Relaxed point defects in LiSiGe2P3 (Pmc21)

Each is one defect in a periodic cell, named by the atoms that it adds and removes. Nearby atoms may have rearranged, and its site needn't be the most stable one. Unless it was free, the lattice is the bulk crystal's, which may come from another functional.

Ge in place of one P atom (Ge17Li8P23Si8, charge -2, atomic moments summing to 0.4 μB), relaxed in r2SCAN:
56
Lattice="7.1648 7.9694 0 7.1648 -7.9694 0 7.1648 0 -9.8559" pbc="T T T"
Si 10.767 -1.689 -9.678
Si 14.336 -1.624 -9.674
Si 17.905 -1.624 -9.674
Si 14.308 6.28 -9.678
P 7.151 0.393 -8.81
P 10.76 0.394 -8.809
P 14.326 0.439 -8.787
P 17.915 0.44 -8.788
Li 12.544 -5.103 -8.75
Li 8.956 2.855 -8.713
Li 12.533 2.867 -8.749
Li 16.12 2.889 -8.623
P 14.332 -3.169 -8.059
P 10.748 4.8 -8.06
P 10.783 -3.189 -8.02
P 14.294 4.782 -8.017
Ge 8.955 -0.107 -7.361
Ge 12.533 -0.093 -7.332
Ge 16.121 -0.076 -7.329
Ge 12.542 7.876 -7.332
Ge 8.958 -2.553 -6.569
Ge 16.123 -2.539 -6.585
Ge 12.559 -2.542 -6.542
Ge 12.518 5.429 -6.54
P 12.554 -6.062 -6.091
P 8.957 1.89 -6.089
P 12.525 1.909 -6.091
P 16.121 1.916 -6.062
Si 10.769 -6.374 -4.759
Si 7.165 1.575 -4.763
Si 10.748 1.574 -4.763
Si 14.31 1.597 -4.759
P 3.606 -0.456 -3.901
P 7.169 -0.466 -3.854
P 10.743 -0.467 -3.855
P 14.308 -0.455 -3.899
Li 8.956 5.112 -3.898
Li 5.38 -2.824 -3.775
Li 8.955 -2.836 -3.777
Li 12.531 -2.824 -3.776
P 7.182 -4.805 -3.162
P 10.733 -4.805 -3.163
P 7.156 3.194 -3.212
P 10.758 3.193 -3.213
Ge 1.793 -0.023 -2.43
Ge 5.369 0.069 -2.419
Ge 8.957 0.112 -2.368
Ge 12.543 0.068 -2.42
Ge 8.958 -5.497 -1.698
Ge 5.381 2.555 -1.713
Ge 12.533 2.554 -1.714
Ge 8.957 2.747 -1.689
Ge 8.955 5.766 -1.263
P 8.955 -1.954 -1.163
P 5.406 -1.98 -1.146
P 12.505 -1.981 -1.147

Si in place of one Li atom (Ge16Li7P24Si9, charge +1), loosely relaxed in r2SCAN:
56
Lattice="7.1648 7.9694 0 7.1648 -7.9694 0 7.1648 0 -9.8559" pbc="T T T"
Si 10.75 -1.584 -9.686
Si 14.346 -1.628 -9.728
Si 17.894 -1.629 -9.73
Si 14.328 6.387 -9.686
P 14.34 0.421 -8.825
P 17.902 0.421 -8.83
P 7.173 0.484 -8.79
P 10.739 0.481 -8.79
Li 12.467 -5.116 -8.731
Si 16.116 -5.032 -8.696
Li 12.603 2.859 -8.73
Li 16.117 2.859 -8.747
P 14.39 -3.2 -8.112
P 10.733 -3.147 -8.088
P 10.688 4.771 -8.113
P 14.345 4.825 -8.089
Ge 12.55 -0.087 -7.35
Ge 16.123 -0.074 -7.359
Ge 12.525 7.886 -7.351
Ge 8.955 -0.098 -7.336
Ge 12.527 -2.584 -6.6
Ge 8.957 -2.523 -6.579
Ge 12.552 5.391 -6.603
Ge 16.122 -2.497 -6.55
P 12.52 -6.031 -6.117
P 8.954 1.927 -6.128
P 12.558 1.936 -6.118
P 16.122 1.924 -6.098
Si 7.149 1.634 -4.768
Si 10.762 1.634 -4.771
Si 10.742 -6.353 -4.744
Si 14.337 1.617 -4.745
P 3.586 -0.448 -3.881
P 7.147 -0.449 -3.934
P 10.763 -0.449 -3.936
P 14.328 -0.447 -3.88
Li 5.348 -2.852 -3.791
Li 8.953 -2.869 -3.829
Li 12.56 -2.858 -3.782
Li 8.956 5.108 -3.764
P 7.167 3.177 -3.151
P 10.751 3.175 -3.153
P 7.155 -4.786 -3.137
P 10.759 -4.785 -3.136
Ge 8.956 0.057 -2.487
Ge 8.958 -7.903 -2.419
Ge 5.382 0.073 -2.429
Ge 12.53 0.075 -2.431
Ge 8.958 -5.436 -1.702
Ge 5.388 2.529 -1.668
Ge 8.96 2.508 -1.691
Ge 12.529 2.532 -1.665
P 8.954 -1.958 -1.233
P 5.367 -1.936 -1.184
P 12.545 -1.932 -1.183
P 8.957 6.046 -1.165

Si in place of one Li atom (Ge16Li7P24Si9, charge +3), loosely relaxed in r2SCAN:
56
Lattice="7.1648 7.9694 0 7.1648 -7.9694 0 7.1648 0 -9.8559" pbc="T T T"
Si 10.787 -1.622 -9.689
Si 14.369 -1.599 -9.742
Si 17.854 -1.603 -9.74
Si 14.272 6.343 -9.691
P 7.095 0.447 -8.842
P 14.33 0.446 -8.83
P 17.896 0.442 -8.83
P 10.802 0.453 -8.844
Li 16.108 2.883 -8.803
Li 12.368 -5.189 -8.742
Li 12.718 2.775 -8.741
Si 16.115 -4.693 -8.456
P 10.748 -3.184 -8.098
P 14.316 4.785 -8.096
P 14.437 -3.079 -8.017
P 10.625 4.889 -8.013
Ge 8.949 -0.103 -7.489
Ge 16.113 0.04 -7.358
Ge 12.562 -0.118 -7.343
Ge 12.498 7.845 -7.343
Ge 12.479 -2.611 -6.553
Ge 8.952 -2.506 -6.63
Ge 12.581 5.35 -6.548
Ge 16.113 -2.301 -6.426
P 8.952 1.943 -6.301
P 12.451 -6.046 -6.113
P 12.608 1.929 -6.113
P 16.111 1.992 -6.021
Si 7.125 1.676 -4.853
Si 10.773 1.675 -4.847
Si 10.715 -6.338 -4.674
Si 14.344 1.629 -4.674
P 7.157 -0.444 -4.045
P 10.737 -0.448 -4.044
Li 8.945 -2.875 -3.905
Li 12.637 -2.84 -3.761
P 3.563 -0.422 -3.797
P 14.337 -0.426 -3.8
Li 8.951 5.12 -3.695
Li 12.42 5.129 -3.746
P 7.19 3.187 -3.208
P 10.71 3.185 -3.201
P 7.137 -4.764 -3.037
P 10.753 -4.76 -3.039
Ge 8.947 0.007 -2.572
Ge 12.457 0.051 -2.451
Ge 5.442 0.062 -2.447
Ge 1.785 0.002 -2.311
Ge 8.945 -5.5 -1.656
Ge 5.465 2.529 -1.688
Ge 8.948 2.464 -1.737
Ge 12.431 2.512 -1.683
P 5.404 -1.964 -1.197
P 8.946 -1.993 -1.248
P 12.488 -1.973 -1.197
P 8.949 5.982 -1.117

Si in place of one Li atom (Ge16Li7P24Si9, charge -1), relaxed in r2SCAN:
56
Lattice="7.1648 7.9694 0 7.1648 -7.9694 0 7.1648 0 -9.8559" pbc="T T T"
Si 14.335 -1.622 -9.718
Si 17.888 -1.623 -9.719
Si 10.74 -1.592 -9.649
Si 14.321 6.377 -9.65
Si 16.113 -4.632 -9.078
P 14.328 0.433 -8.815
P 17.898 0.432 -8.815
P 7.134 0.487 -8.818
P 10.761 0.488 -8.817
Li 12.483 -5.117 -8.684
Li 12.588 2.853 -8.683
Li 16.108 2.902 -8.725
P 14.354 -3.229 -8.177
P 10.704 4.742 -8.176
P 10.722 -3.128 -8.025
P 14.338 4.842 -8.025
Ge 16.113 -0.113 -7.362
Ge 8.947 0.022 -7.383
Ge 12.532 -0.096 -7.334
Ge 12.528 7.873 -7.334
Ge 12.542 -2.572 -6.571
Ge 16.109 -2.601 -6.595
Ge 8.948 -2.401 -6.554
Ge 12.518 5.398 -6.569
P 12.535 -6.036 -6.107
P 12.527 1.935 -6.106
P 16.115 1.899 -6.096
P 8.947 2 -6.098
Si 10.746 -6.369 -4.749
Si 7.177 1.616 -4.744
Si 10.718 1.617 -4.745
Si 14.318 1.6 -4.75
P 3.595 -0.475 -3.901
P 14.303 -0.475 -3.9
P 7.152 -0.448 -3.892
P 10.744 -0.447 -3.892
Li 5.374 -2.839 -3.755
Li 8.955 -2.838 -3.802
Li 12.523 -2.832 -3.755
Li 8.947 5.089 -3.761
P 7.138 3.197 -3.158
P 10.762 3.196 -3.158
P 7.152 -4.797 -3.143
P 10.748 -4.795 -3.145
Ge 8.949 -7.944 -2.442
Ge 5.366 0.064 -2.423
Ge 8.948 0.08 -2.431
Ge 12.531 0.064 -2.423
Ge 8.953 -5.467 -1.716
Ge 5.377 2.527 -1.667
Ge 8.95 2.545 -1.705
Ge 12.523 2.528 -1.665
P 8.946 -2.035 -1.18
P 5.354 -1.932 -1.165
P 12.542 -1.931 -1.165
P 8.948 6.014 -1.13

Si in place of one Li atom (Ge16Li7P24Si9, charge -3), loosely relaxed in r2SCAN:
56
Lattice="7.1648 7.9694 0 7.1648 -7.9694 0 7.1648 0 -9.8559" pbc="T T T"
Si 10.759 -1.62 -9.658
Si 14.303 6.34 -9.664
Si 14.34 -1.755 -9.623
Si 17.881 -1.764 -9.626
Si 16.063 -4.581 -9.538
P 7.129 0.462 -8.875
P 10.765 0.474 -8.871
P 14.329 0.367 -8.833
P 17.902 0.358 -8.835
Li 16.12 2.911 -8.762
Li 12.606 -5.133 -8.68
Li 12.488 2.845 -8.676
P 14.231 -3.246 -7.964
P 10.733 -3.144 -8.022
P 10.801 4.689 -7.987
P 14.317 4.817 -8.03
Ge 16.116 -0.15 -7.363
Ge 12.517 -0.082 -7.357
Ge 8.945 0.026 -7.428
Ge 12.547 7.872 -7.36
Ge 16.11 -2.614 -6.572
Ge 8.935 -2.406 -6.588
Ge 12.482 -2.449 -6.507
Ge 12.553 5.501 -6.526
P 12.536 -6.031 -6.12
P 12.531 1.947 -6.118
P 16.117 1.88 -6.13
P 8.95 1.967 -6.091
Si 10.768 -6.371 -4.804
Si 14.304 1.603 -4.803
Si 7.176 1.613 -4.739
Si 10.724 1.614 -4.739
P 3.608 -0.447 -3.861
P 14.295 -0.445 -3.861
Li 5.436 -2.758 -3.834
Li 12.48 -2.764 -3.819
P 7.211 -0.389 -3.786
P 10.693 -0.387 -3.787
Li 8.965 5.111 -3.802
Li 8.939 -2.658 -3.701
P 7.157 -4.774 -3.241
P 10.754 -4.775 -3.248
P 7.11 3.263 -3.223
P 10.79 3.262 -3.224
Ge 8.951 -7.934 -2.434
Ge 5.397 0.093 -2.369
Ge 12.509 0.093 -2.369
Ge 8.951 0.127 -2.196
Ge 8.957 -5.507 -1.829
Ge 8.949 2.63 -1.803
Ge 5.344 2.612 -1.701
Ge 12.561 2.615 -1.697
P 12.515 -1.951 -1.16
P 5.38 -1.948 -1.158
P 8.953 6.028 -1.153
P 8.936 -2.602 -0.895

Si in place of one Li atom (Ge16Li7P24Si9, charge +2, atomic moments summing to 0.6 μB), loosely relaxed in r2SCAN:
56
Lattice="7.1648 7.9694 0 7.1648 -7.9694 0 7.1648 0 -9.8559" pbc="T T T"
Si 10.769 -1.604 -9.692
Si 14.359 -1.612 -9.733
Si 17.865 -1.613 -9.733
Si 14.291 6.365 -9.693
Li 12.364 -5.184 -8.751
P 14.326 0.436 -8.827
P 17.899 0.435 -8.826
P 7.122 0.465 -8.83
P 10.775 0.466 -8.831
Li 12.709 2.781 -8.754
Li 16.112 2.888 -8.783
Si 16.115 -4.788 -8.474
P 10.742 -3.163 -8.094
P 14.323 4.808 -8.092
P 14.417 -3.11 -8.03
P 10.645 4.858 -8.03
Ge 8.948 -0.097 -7.439
Ge 16.112 0.01 -7.359
Ge 12.544 -0.107 -7.348
Ge 12.517 7.861 -7.349
Ge 12.49 -2.593 -6.56
Ge 8.952 -2.505 -6.611
Ge 12.572 5.375 -6.559
Ge 16.116 -2.346 -6.453
P 8.948 1.931 -6.224
P 12.481 -6.043 -6.119
P 12.579 1.928 -6.119
P 16.112 1.973 -6.057
Si 7.13 1.66 -4.811
Si 10.765 1.661 -4.811
Si 10.725 -6.347 -4.712
Si 14.335 1.622 -4.711
P 7.155 -0.443 -3.991
P 10.741 -0.443 -3.991
Li 8.946 -2.885 -3.877
Li 5.292 -2.849 -3.757
Li 12.605 -2.849 -3.761
P 3.572 -0.442 -3.849
P 14.326 -0.442 -3.849
Li 8.949 5.111 -3.709
P 7.176 3.183 -3.177
P 10.724 3.184 -3.177
P 7.137 -4.777 -3.092
P 10.757 -4.776 -3.095
Ge 8.948 0.038 -2.525
Ge 1.784 0.027 -2.373
Ge 5.407 0.072 -2.443
Ge 12.49 0.069 -2.444
Ge 8.949 -5.474 -1.688
Ge 5.421 2.53 -1.675
Ge 8.951 2.491 -1.711
Ge 12.474 2.526 -1.671
P 8.947 -1.977 -1.242
P 5.389 -1.948 -1.193
P 12.505 -1.95 -1.194
P 8.947 6.012 -1.142

Si in place of one Li atom (Ge16Li7P24Si9, charge -2, atomic moments summing to 0.4 μB), loosely relaxed in r2SCAN:
56
Lattice="7.1648 7.9694 0 7.1648 -7.9694 0 7.1648 0 -9.8559" pbc="T T T"
Si 10.756 -1.613 -9.657
Si 14.305 6.357 -9.661
Si 14.335 -1.733 -9.627
Si 17.89 -1.733 -9.629
Si 16.108 -4.548 -9.5
P 7.13 0.473 -8.852
P 14.341 0.376 -8.833
P 17.887 0.377 -8.836
P 10.768 0.472 -8.847
Li 16.115 2.906 -8.782
Li 12.566 -5.13 -8.68
Li 12.512 2.846 -8.677
P 14.251 -3.243 -7.985
P 10.725 -3.143 -8.03
P 10.806 4.72 -7.992
P 14.33 4.826 -8.035
Ge 12.531 -0.083 -7.353
Ge 16.115 -0.139 -7.356
Ge 8.946 0.027 -7.409
Ge 12.533 7.886 -7.358
Ge 16.115 -2.608 -6.57
Ge 8.943 -2.411 -6.584
Ge 12.483 -2.482 -6.527
Ge 12.571 5.487 -6.533
P 12.538 -6.03 -6.122
P 12.528 1.943 -6.121
P 16.116 1.889 -6.124
P 8.948 1.982 -6.091
Si 10.76 -6.376 -4.795
Si 14.306 1.596 -4.794
Si 7.179 1.614 -4.738
Si 10.72 1.617 -4.74
P 3.611 -0.457 -3.872
P 14.291 -0.456 -3.875
Li 5.42 -2.767 -3.811
Li 12.484 -2.771 -3.807
P 7.207 -0.398 -3.804
P 10.692 -0.396 -3.811
Li 8.955 5.101 -3.794
Li 8.94 -2.664 -3.699
P 7.14 -4.789 -3.215
P 10.755 -4.789 -3.218
P 7.107 3.257 -3.216
P 10.782 3.257 -3.214
Ge 8.95 -7.959 -2.454
Ge 5.398 0.083 -2.382
Ge 12.502 0.082 -2.389
Ge 8.952 0.115 -2.229
Ge 8.948 -5.525 -1.859
Ge 8.942 2.618 -1.799
Ge 5.363 2.586 -1.691
Ge 12.526 2.585 -1.693
P 5.377 -1.946 -1.157
P 12.52 -1.946 -1.161
P 8.949 6.026 -1.147
P 8.947 -2.538 -0.912

Si in place of one Ge atom (Ge15Li8P24Si9, charge -2), loosely relaxed in r2SCAN:
56
Lattice="7.1648 7.9694 0 7.1648 -7.9694 0 7.1648 0 -9.8559" pbc="T T T"
Si 10.708 -1.623 -9.68
Si 14.364 -1.625 -9.664
Si 17.865 -1.625 -9.664
Si 14.355 6.345 -9.679
P 7.174 0.438 -8.796
P 10.722 0.44 -8.794
P 14.368 0.437 -8.767
P 17.86 0.437 -8.765
Li 16.12 2.906 -8.778
Li 12.528 -5.116 -8.673
Li 16.123 -5.056 -8.744
Li 12.504 2.858 -8.672
P 10.734 -3.167 -8.072
P 14.33 4.8 -8.073
P 14.345 -3.148 -8.043
P 10.717 4.823 -8.04
Ge 8.947 -0.085 -7.358
Si 16.113 -0.031 -7.422
Ge 12.532 -0.11 -7.347
Ge 12.534 7.859 -7.346
Ge 12.528 -2.571 -6.567
Ge 8.949 -2.529 -6.596
Ge 16.111 -2.389 -6.592
Ge 12.538 5.398 -6.567
P 12.538 -6.068 -6.097
P 16.114 1.845 -6.127
P 8.949 1.913 -6.098
P 12.525 1.902 -6.096
Si 10.738 -6.394 -4.778
Si 7.168 1.597 -4.76
Si 10.73 1.596 -4.76
Si 14.326 1.576 -4.778
P 3.57 -0.472 -3.881
P 7.177 -0.457 -3.874
P 10.721 -0.457 -3.874
P 14.327 -0.472 -3.883
Li 5.378 -2.829 -3.787
Li 8.946 -2.828 -3.806
Li 12.522 -2.831 -3.79
Li 8.943 5.148 -3.85
P 7.145 -4.799 -3.193
P 10.757 -4.798 -3.194
P 7.135 3.19 -3.179
P 10.766 3.189 -3.18
Ge 8.948 -7.907 -2.408
Ge 5.37 0.053 -2.419
Ge 8.949 0.079 -2.386
Ge 12.528 0.051 -2.419
Ge 8.951 -5.409 -1.717
Ge 5.36 2.536 -1.692
Ge 12.541 2.533 -1.693
Ge 8.952 2.585 -1.713
P 8.95 -2.032 -1.131
P 5.374 -1.927 -1.137
P 12.523 -1.93 -1.137
P 8.949 5.938 -1.14

Si in place of one Ge atom (Ge15Li8P24Si9, charge -1, atomic moments summing to 0.3 μB), loosely relaxed in r2SCAN:
56
Lattice="7.1648 7.9694 0 7.1648 -7.9694 0 7.1648 0 -9.8559" pbc="T T T"
Si 10.738 -1.595 -9.689
Si 14.332 -1.594 -9.676
Si 17.892 -1.596 -9.674
Si 14.324 6.375 -9.686
P 7.162 0.461 -8.792
P 10.737 0.461 -8.795
P 14.364 0.458 -8.765
P 17.864 0.456 -8.765
Li 12.532 -5.109 -8.689
Li 8.948 2.895 -8.699
Li 12.516 2.864 -8.687
Li 16.112 2.887 -8.723
P 10.736 -3.152 -8.081
P 14.332 -3.139 -8.062
P 10.722 4.831 -8.057
P 14.323 4.817 -8.078
Ge 8.951 -0.09 -7.378
Ge 12.531 -0.098 -7.383
Si 16.114 -0.041 -7.428
Ge 12.533 7.872 -7.381
Ge 8.949 -2.512 -6.605
Ge 12.526 -2.522 -6.607
Ge 16.105 -2.399 -6.613
Ge 12.532 5.448 -6.606
P 12.537 -6.092 -6.102
P 16.114 1.831 -6.118
P 8.951 1.888 -6.097
P 12.529 1.877 -6.102
Si 10.745 -6.407 -4.78
Si 7.16 1.576 -4.769
Si 10.741 1.574 -4.769
Si 14.32 1.562 -4.779
Li 8.946 5.132 -3.859
Li 5.37 -2.855 -3.803
Li 12.528 -2.856 -3.802
Li 8.948 -2.846 -3.815
P 3.58 -0.476 -3.848
P 7.162 -0.469 -3.847
P 10.739 -0.47 -3.847
P 14.317 -0.476 -3.845
P 7.166 -4.823 -3.177
P 10.74 -4.824 -3.176
P 7.161 3.156 -3.166
P 10.743 3.155 -3.168
Ge 1.784 0.044 -2.395
Ge 5.372 0.06 -2.393
Ge 8.951 0.051 -2.387
Ge 12.527 0.059 -2.389
Ge 8.953 -5.443 -1.688
Ge 5.367 2.53 -1.68
Ge 8.953 2.538 -1.683
Ge 12.539 2.531 -1.682
P 8.947 -1.942 -1.15
P 8.947 6.026 -1.154
P 5.372 -1.932 -1.144
P 12.524 -1.934 -1.14

Si in place of one P atom (Ge16Li8P23Si9, charge +3), relaxed in r2SCAN:
56
Lattice="7.1648 7.9694 0 7.1648 -7.9694 0 7.1648 0 -9.8559" pbc="T T T"
Si 14.331 6.399 -9.761
Si 10.76 -1.535 -9.684
Si 17.899 -1.539 -9.686
Si 14.329 -1.528 -9.639
Si 14.324 -7.263 -9.069
P 10.824 0.611 -8.94
P 17.837 0.604 -8.936
P 14.329 0.581 -8.842
Li 12.549 2.964 -8.674
Li 16.101 2.968 -8.668
Li 12.507 -4.882 -8.567
Li 16.151 -4.881 -8.589
P 10.731 -3.012 -7.995
P 14.33 4.948 -8.045
P 10.763 4.952 -7.999
P 14.329 -3.009 -7.95
Ge 12.507 -7.693 -7.553
Ge 8.986 0.29 -7.562
Ge 12.544 0.09 -7.397
Ge 16.114 0.085 -7.397
Ge 8.944 -2.114 -6.729
Ge 12.548 5.839 -6.719
Ge 12.519 -2.315 -6.538
Ge 16.142 -2.321 -6.539
P 12.512 -5.911 -6.026
P 12.539 2.015 -6.016
P 16.116 2.011 -6.016
P 8.989 2.065 -6.028
Si 7.169 1.571 -4.77
Si 10.739 -6.421 -4.71
Si 10.757 1.548 -4.706
Si 14.328 1.522 -4.721
P 3.63 -0.6 -3.995
P 7.167 -0.559 -3.965
P 10.702 -0.603 -3.996
P 14.332 -0.639 -4.041
Li 12.508 -3.086 -3.846
Li 8.991 4.887 -3.842
Li 8.964 -3.007 -3.679
Li 12.531 4.958 -3.685
P 7.169 3.093 -3.14
P 7.167 -4.981 -3.01
P 10.701 -4.956 -3.007
P 10.801 3.012 -3.001
Ge 12.535 -0.253 -2.569
Ge 8.963 7.722 -2.567
Ge 5.381 -0.098 -2.484
Ge 8.951 -0.1 -2.483
Ge 8.914 -5.855 -1.684
Ge 12.59 2.107 -1.685
Ge 8.929 2.346 -1.673
Ge 5.406 2.351 -1.674
P 12.506 -2.114 -1.151
P 8.992 5.858 -1.152
P 5.394 -2.023 -1.113
P 8.934 -2.025 -1.114

Si in place of one P atom (Ge16Li8P23Si9, charge -3), relaxed in r2SCAN:
56
Lattice="7.1648 7.9694 0 7.1648 -7.9694 0 7.1648 0 -9.8559" pbc="T T T"
Si 10.78 -1.704 -9.701
Si 14.327 -1.655 -9.676
Si 17.919 -1.667 -9.676
Si 14.294 6.253 -9.699
Li 12.533 -5.091 -8.824
P 7.157 0.37 -8.82
P 10.757 0.377 -8.815
P 14.325 0.418 -8.79
P 17.922 0.412 -8.794
Li 12.544 2.888 -8.808
Li 8.955 2.83 -8.708
Li 16.125 2.839 -8.608
P 10.772 -3.21 -8.05
P 14.32 -3.19 -8.06
P 10.753 4.778 -8.053
P 14.309 4.756 -8.041
Ge 8.956 -0.131 -7.353
Ge 12.532 -0.102 -7.338
Ge 16.124 -0.098 -7.319
Ge 12.549 7.864 -7.341
Ge 8.961 -2.595 -6.572
Ge 12.538 -2.56 -6.562
Ge 16.118 -2.572 -6.578
Ge 12.539 5.409 -6.558
P 12.57 -6.067 -6.098
P 8.956 1.892 -6.1
P 12.512 1.91 -6.099
P 16.129 1.918 -6.07
Si 10.778 -6.371 -4.766
Si 14.304 1.603 -4.77
Si 7.179 1.605 -4.741
Si 10.742 1.609 -4.74
P 3.63 -0.463 -3.94
P 14.285 -0.454 -3.94
Li 8.941 5.235 -3.93
Li 5.424 -2.755 -3.805
Li 8.967 -2.773 -3.755
Li 12.491 -2.754 -3.801
P 7.199 -0.42 -3.81
P 10.727 -0.41 -3.799
P 7.137 3.313 -3.275
P 10.767 3.332 -3.295
P 7.205 -4.785 -3.189
P 10.72 -4.794 -3.176
Ge 8.957 7.918 -2.482
Ge 5.367 0.099 -2.418
Ge 12.56 0.101 -2.402
Ge 8.958 0.19 -2.24
Ge 5.398 2.596 -1.752
Ge 12.512 2.606 -1.782
Ge 8.955 -5.512 -1.72
Ge 8.963 3.187 -1.717
P 8.956 -1.978 -1.152
Si 8.956 5.856 -1.229
P 12.503 -2.074 -1.134
P 5.41 -2.033 -1.145

Si in place of one P atom (Ge16Li8P23Si9, charge +2, atomic moments summing to 0.5 μB), relaxed in r2SCAN:
56
Lattice="7.1648 7.9694 0 7.1648 -7.9694 0 7.1648 0 -9.8559" pbc="T T T"
Si 14.331 6.389 -9.759
Si 10.763 -1.559 -9.687
Si 17.896 -1.559 -9.688
Si 14.329 -1.546 -9.653
Si 7.165 0.648 -8.981
P 10.81 0.56 -8.893
P 17.853 0.56 -8.893
P 14.331 0.553 -8.837
Li 12.543 2.959 -8.671
Li 16.114 2.961 -8.667
Li 12.54 -4.953 -8.585
Li 16.118 -4.954 -8.589
P 14.33 4.91 -8.081
P 10.752 -3.061 -8.03
P 14.331 -3.05 -7.988
P 10.743 4.908 -8.032
Ge 12.509 -7.811 -7.487
Ge 8.99 0.16 -7.486
Ge 12.55 0.04 -7.387
Ge 16.112 0.041 -7.387
Ge 8.951 -2.283 -6.663
Ge 12.543 5.685 -6.663
Ge 12.527 -2.379 -6.555
Ge 16.135 -2.378 -6.555
P 12.513 -5.942 -6.051
P 8.982 2.029 -6.05
P 12.543 1.993 -6.038
P 16.117 1.993 -6.037
Si 7.166 1.597 -4.771
Si 10.742 -6.388 -4.716
Si 14.33 1.546 -4.725
Si 10.754 1.581 -4.715
P 14.332 -0.592 -3.998
P 3.627 -0.545 -3.97
P 10.705 -0.546 -3.97
P 7.165 -0.509 -3.949
Li 8.966 -2.964 -3.752
Li 12.535 -3.02 -3.849
Li 8.96 4.951 -3.849
Li 12.529 5.006 -3.754
P 7.167 3.134 -3.147
P 7.167 -4.939 -3.033
P 10.71 -4.895 -3.04
P 10.786 3.072 -3.038
Ge 12.525 -0.178 -2.538
Ge 5.387 -0.038 -2.468
Ge 8.943 -0.038 -2.469
Ge 8.972 7.794 -2.537
Ge 8.926 -5.773 -1.683
Ge 12.572 2.194 -1.685
Ge 5.398 2.421 -1.68
Ge 8.933 2.418 -1.678
P 12.505 -2.074 -1.168
P 8.99 5.895 -1.17
P 5.394 -1.99 -1.141
P 8.934 -1.99 -1.142

Si in place of one P atom (Ge16Li8P23Si9, charge -2, atomic moments summing to 0.4 μB), relaxed in r2SCAN:
56
Lattice="7.1648 7.9694 0 7.1648 -7.9694 0 7.1648 0 -9.8559" pbc="T T T"
Si 10.767 -1.697 -9.698
Si 14.34 -1.643 -9.681
Si 17.904 -1.645 -9.681
Si 14.31 6.271 -9.698
Li 12.538 -5.118 -8.772
P 7.16 0.383 -8.82
P 10.754 0.384 -8.82
P 14.324 0.428 -8.796
P 17.922 0.426 -8.795
Li 12.542 2.856 -8.768
Li 8.958 2.835 -8.726
Li 16.123 2.835 -8.635
P 10.775 -3.208 -8.05
P 14.324 -3.182 -8.064
P 10.758 4.785 -8.064
P 14.306 4.761 -8.048
Ge 8.957 -0.118 -7.359
Ge 12.529 -0.103 -7.338
Ge 16.122 -0.09 -7.339
Ge 12.552 7.865 -7.337
Ge 8.959 -2.576 -6.587
Ge 12.542 -2.556 -6.562
Ge 16.124 -2.553 -6.601
Ge 12.539 5.413 -6.56
P 12.566 -6.068 -6.092
P 8.958 1.896 -6.105
P 12.515 1.904 -6.094
P 16.124 1.906 -6.075
Si 10.771 -6.373 -4.766
Si 14.31 1.598 -4.767
Si 7.184 1.602 -4.746
Si 10.733 1.602 -4.748
P 3.621 -0.46 -3.918
P 14.293 -0.459 -3.919
Li 8.95 5.218 -3.942
Li 5.424 -2.774 -3.812
Li 8.96 -2.781 -3.768
Li 12.49 -2.773 -3.812
P 7.203 -0.426 -3.815
P 10.714 -0.422 -3.811
P 7.121 3.292 -3.26
P 10.793 3.296 -3.267
P 7.192 -4.801 -3.174
P 10.726 -4.802 -3.171
Ge 8.957 7.923 -2.459
Ge 5.375 0.086 -2.418
Ge 12.542 0.089 -2.415
Ge 8.957 0.191 -2.247
Ge 8.958 -5.509 -1.709
Ge 5.388 2.585 -1.731
Ge 12.526 2.592 -1.736
Ge 8.96 3.161 -1.712
P 5.407 -1.979 -1.163
P 8.957 -1.981 -1.163
P 12.507 -1.984 -1.163
Si 8.956 5.841 -1.235

P in place of one Li atom (Ge16Li7P25Si8, charge +2), loosely relaxed in r2SCAN:
56
Lattice="7.1648 7.9694 0 7.1648 -7.9694 0 7.1648 0 -9.8559" pbc="T T T"
Si 14.368 -1.569 -9.791
Si 17.859 -1.57 -9.792
Si 10.758 -1.582 -9.641
Si 14.306 6.389 -9.643
P 16.112 -4.775 -8.945
P 14.342 0.428 -8.794
P 17.887 0.428 -8.797
P 7.13 0.473 -8.758
P 10.77 0.472 -8.759
Li 16.113 2.847 -8.77
Li 12.312 -5.23 -8.736
Li 12.755 2.731 -8.742
P 14.503 -3.202 -8.236
P 10.561 4.768 -8.234
P 10.696 -3.175 -8.075
P 14.366 4.794 -8.08
Ge 12.567 -0.133 -7.313
Ge 16.116 -0.059 -7.317
Ge 8.951 -0.027 -7.336
Ge 12.495 7.836 -7.314
Ge 12.541 -2.742 -6.644
Ge 16.114 -2.505 -6.554
Ge 12.52 5.224 -6.648
Ge 8.944 -2.46 -6.543
P 12.488 -6.039 -6.095
P 12.574 1.932 -6.098
P 8.949 1.958 -6.083
P 16.113 1.956 -6.055
Si 7.136 1.645 -4.762
Si 10.762 1.645 -4.762
Si 10.722 -6.313 -4.691
Si 14.339 1.655 -4.692
P 7.095 -0.448 -3.967
P 10.802 -0.448 -3.965
Li 8.946 -2.882 -3.836
P 3.555 -0.39 -3.799
P 14.345 -0.39 -3.799
Li 5.265 -2.824 -3.705
Li 12.633 -2.822 -3.709
Li 8.951 5.099 -3.705
P 7.124 -4.735 -3.062
P 10.773 -4.734 -3.06
P 7.155 3.186 -3.144
P 10.747 3.185 -3.144
Ge 8.948 0.061 -2.583
Ge 5.387 0.096 -2.398
Ge 12.512 0.096 -2.398
Ge 1.785 0.087 -2.312
Ge 8.948 -5.387 -1.693
Ge 8.951 2.482 -1.709
Ge 5.422 2.545 -1.624
Ge 12.478 2.543 -1.621
P 8.948 -1.908 -1.306
P 5.359 -1.922 -1.17
P 12.539 -1.922 -1.17
P 8.95 6.056 -1.111
